Relaxed point defects in Si3N4 (P31c)

Each is one defect in a periodic cell, named by the atoms that it adds and removes. Nearby atoms may have rearranged, and its site needn't be the most stable one. Unless it was free, the lattice is the bulk crystal's, which may come from another functional.

In in place of one Si atom (InN48Si35, charge -1), relaxed in r2SCAN:
84
Lattice="3.8762 -6.7138 5.6191 -7.7524 0 5.6191 -3.8762 -6.7138 -5.6191" pbc="T T T"
N -3.852 -6.749 -3.976
N -2.687 -8.886 -2.592
N -6.341 -6.701 -2.575
N -2.566 -4.613 -2.581
N -5.058 -9.331 -1.305
N -8.787 -6.388 -1.261
N -1.02 -6.377 -1.26
N -1.147 -2.635 -1.273
Si -3.61 -8.376 -1.184
N -3.899 -6.66 -1.207
Si -5.526 -6.109 -1.152
Si -2.552 -5.58 -1.151
N -5.65 -4.385 -1.178
In -1.369 -10.08 -0.05
Si -6.176 -9.593 -0.003
Si -7.972 -7.254 0.006
Si -0.178 -7.219 0.002
Si -5.237 -3.248 0.032
Si -2.306 -2.884 0
N -6.332 -6.734 0.234
N -2.678 -4.567 0.23
N -2.84 -8.69 0.251
N -5.597 -9.021 1.549
N -8.77 -7.036 1.549
N -1.052 -7.022 1.513
N -1.693 -2.308 1.529
Si -10.299 -7.865 1.65
Si -2.6 -7.802 1.641
N -5.022 -4.053 1.552
Si -1.623 -0.566 1.648
Si 0.332 -11.758 1.699
Si -5.517 -7.286 1.663
N -3.91 -6.667 1.694
Si -3.573 -4.991 1.659
N -1.125 -10.947 1.788
N -0.04 -4.513 2.42
N -3.874 -11.18 2.5
N -7.726 -4.48 2.489
Si 1.531 -3.867 2.712
Si -4.096 -12.862 2.822
Si -5.225 -10.153 2.814
Si -7.973 -6.162 2.826
Si -0.235 -6.205 2.795
Si -6.17 -3.813 2.806
Si -1.357 -3.451 2.792
Si -9.072 -3.443 2.802
Si -2.307 -10.53 2.884
N -6.51 -11.31 3.034
N -2.654 -8.826 3.039
N 1.347 -6.88 3.014
N -2.642 -4.589 3.041
N -6.538 -2.131 3.03
N -6.33 -6.687 3.052
N 2.176 -4.628 4.056
N -4.975 -9.368 4.348
N -1.026 -6.393 4.348
N -5.539 -4.384 4.318
Si 2.225 -6.259 4.37
Si -6.463 -12.304 4.462
Si -3.545 -8.405 4.457
N -3.871 -6.705 4.476
Si -5.495 -6.113 4.463
Si -2.557 -5.58 4.461
Si -7.426 -1.721 4.46
N -7.567 -8.799 5.2
N -0.003 -8.945 5.31
N -3.865 -2.218 5.28
Si -6.146 -9.596 5.608
Si -0.221 -7.256 5.626
Si -5.202 -3.258 5.582
N -6.581 -11.285 5.848
N 1.43 -6.744 5.829
N -2.662 -4.567 5.844
N -6.49 -2.126 5.833
N -2.62 -8.787 5.855
N -6.308 -6.617 5.883
N -5.494 -9.044 7.127
N -5.029 -4.069 7.091
Si -5.506 -7.31 7.245
N -1.025 -7.003 7.162
Si -2.561 -7.81 7.278
N -3.884 -6.695 7.29
Si -3.576 -4.991 7.27
N -3.872 -6.756 10.075

In in place of one Si atom (InN48Si35, charge +1), loosely relaxed in r2SCAN:
84
Lattice="3.8762 -6.7138 5.6191 -7.7524 0 5.6191 -3.8762 -6.7138 -5.6191" pbc="T T T"
N -3.854 -6.683 -4.009
N -2.663 -8.839 -2.633
N -6.337 -6.682 -2.586
N -2.637 -4.551 -2.604
N -1.715 -11.235 -1.422
N -1.164 -6.454 -1.319
N -8.768 -6.335 -1.276
N -4.905 -9.397 -1.215
Si -3.514 -8.317 -1.232
N -3.928 -6.656 -1.203
Si -2.624 -5.529 -1.199
N -1.143 -2.611 -1.248
Si -5.545 -6.113 -1.148
N -5.637 -4.383 -1.142
Si -6.17 -9.593 -0.004
Si -0.882 -7.563 -0.041
Si -7.981 -7.254 -0.011
Si -2.287 -2.885 0.022
N -2.434 -8.549 0.135
Si -5.216 -3.248 0.083
N -6.34 -6.751 0.217
N -2.689 -4.561 0.223
In -2.705 -10.818 0.318
N -5.502 -9.021 1.512
N -8.777 -7.009 1.516
Si 0.283 -11.662 1.629
Si -10.304 -7.815 1.61
Si -5.526 -7.279 1.638
N -1.111 -6.964 1.561
N -5.025 -4.07 1.59
N -1.672 -2.283 1.551
Si -1.603 -0.544 1.647
N -1.165 -10.838 1.724
Si -2.606 -7.769 1.727
N -3.918 -6.674 1.678
Si -3.56 -4.984 1.666
N -3.809 -11.15 2.36
N 0.015 -4.483 2.426
N -7.739 -4.518 2.572
Si -4.092 -12.871 2.806
Si -5.208 -10.141 2.799
Si -7.994 -6.201 2.839
Si -0.201 -6.168 2.767
Si 1.584 -3.824 2.759
Si -1.304 -3.443 2.797
Si -6.179 -3.849 2.853
Si -9.064 -3.465 2.853
N -6.479 -11.295 3
Si -2.209 -10.486 2.956
N 1.386 -6.833 2.982
N -6.352 -6.735 3.023
N -2.611 -4.566 3.038
N -6.518 -2.15 3.042
N -2.65 -8.822 3.057
N -4.914 -9.426 4.344
N -0.988 -6.359 4.342
Si 2.267 -6.213 4.338
Si -6.458 -12.257 4.446
N -3.851 -6.706 4.449
Si -5.512 -6.205 4.426
Si -2.543 -5.574 4.445
N -5.576 -4.459 4.382
Si -3.528 -8.403 4.484
Si -7.412 -1.711 4.456
N 0.016 -8.942 5.335
N -3.858 -2.233 5.271
N -7.121 -8.26 5.369
Si -0.228 -7.264 5.614
Si -5.207 -3.283 5.602
Si -6.043 -9.589 5.65
N -6.282 -7.063 5.744
N -6.62 -11.195 5.794
N 1.417 -6.66 5.83
N -2.632 -4.569 5.839
N -6.471 -2.11 5.823
N -2.595 -8.784 5.863
N -5.015 -4.094 7.12
N -5.398 -9.096 7.174
N -1.024 -6.986 7.152
Si -3.554 -5.008 7.248
Si -2.55 -7.823 7.292
Si -5.475 -7.387 7.261
N -3.876 -6.704 7.272
N -3.849 -6.729 10.05

In in place of one Si atom (InN48Si35, atomic moments summing to 0.7 μB), relaxed in r2SCAN:
84
Lattice="3.8762 -6.7138 5.6191 -7.7524 0 5.6191 -3.8762 -6.7138 -5.6191" pbc="T T T"
N -3.852 -6.75 -3.97
N -2.683 -8.885 -2.59
N -6.339 -6.696 -2.576
N -2.567 -4.611 -2.579
N -5.055 -9.335 -1.303
N -8.786 -6.386 -1.261
N -1.019 -6.377 -1.262
N -1.149 -2.634 -1.271
Si -3.612 -8.384 -1.191
N -3.898 -6.66 -1.212
Si -5.533 -6.104 -1.151
N -5.651 -4.383 -1.18
Si -2.544 -5.575 -1.149
In -1.366 -10.086 -0.058
Si -6.178 -9.594 -0.004
Si -7.972 -7.256 0.004
Si -0.181 -7.21 0.004
Si -5.236 -3.247 0.032
Si -2.308 -2.883 0
N -2.827 -8.683 0.248
N -6.329 -6.736 0.234
N -2.68 -4.569 0.232
N -5.594 -9.024 1.546
N -8.768 -7.033 1.547
N -1.047 -7.023 1.515
N -1.695 -2.31 1.531
Si -10.287 -7.868 1.649
Si -2.588 -7.802 1.65
N -5.023 -4.054 1.551
Si -1.633 -0.574 1.649
Si 0.333 -11.75 1.704
Si -5.525 -7.294 1.663
N -3.909 -6.671 1.697
Si -3.575 -4.981 1.661
N -1.127 -10.94 1.785
N -0.041 -4.513 2.418
N -3.876 -11.179 2.498
N -7.728 -4.48 2.487
Si 1.53 -3.868 2.705
Si -4.097 -12.862 2.821
Si -5.228 -10.154 2.811
Si -7.971 -6.16 2.822
Si -0.235 -6.2 2.799
Si -6.172 -3.813 2.804
Si -1.357 -3.453 2.792
Si -9.069 -3.441 2.804
Si -2.312 -10.532 2.886
N -6.514 -11.308 3.038
N -2.658 -8.827 3.038
N 1.347 -6.879 3.014
N -2.642 -4.592 3.042
N -6.541 -2.131 3.032
N -6.33 -6.689 3.052
N 2.181 -4.628 4.049
N -4.978 -9.368 4.347
N -1.025 -6.394 4.35
N -5.542 -4.383 4.316
Si 2.219 -6.258 4.371
Si -6.455 -12.303 4.463
Si -3.546 -8.41 4.461
N -3.871 -6.704 4.476
Si -5.5 -6.106 4.461
Si -2.549 -5.577 4.464
Si -7.427 -1.731 4.464
N -7.564 -8.795 5.188
N -0.004 -8.945 5.309
N -3.864 -2.218 5.276
Si -6.139 -9.599 5.611
Si -0.221 -7.257 5.626
Si -5.2 -3.257 5.578
N -6.589 -11.282 5.848
N 1.431 -6.743 5.83
N -2.662 -4.569 5.848
N -6.489 -2.125 5.835
N -2.621 -8.786 5.856
N -6.307 -6.625 5.88
N -5.497 -9.045 7.128
N -5.032 -4.07 7.086
Si -5.512 -7.316 7.248
N -1.025 -7.003 7.163
Si -2.554 -7.813 7.282
N -3.885 -6.696 7.296
Si -3.579 -4.984 7.271
N -3.871 -6.756 10.083
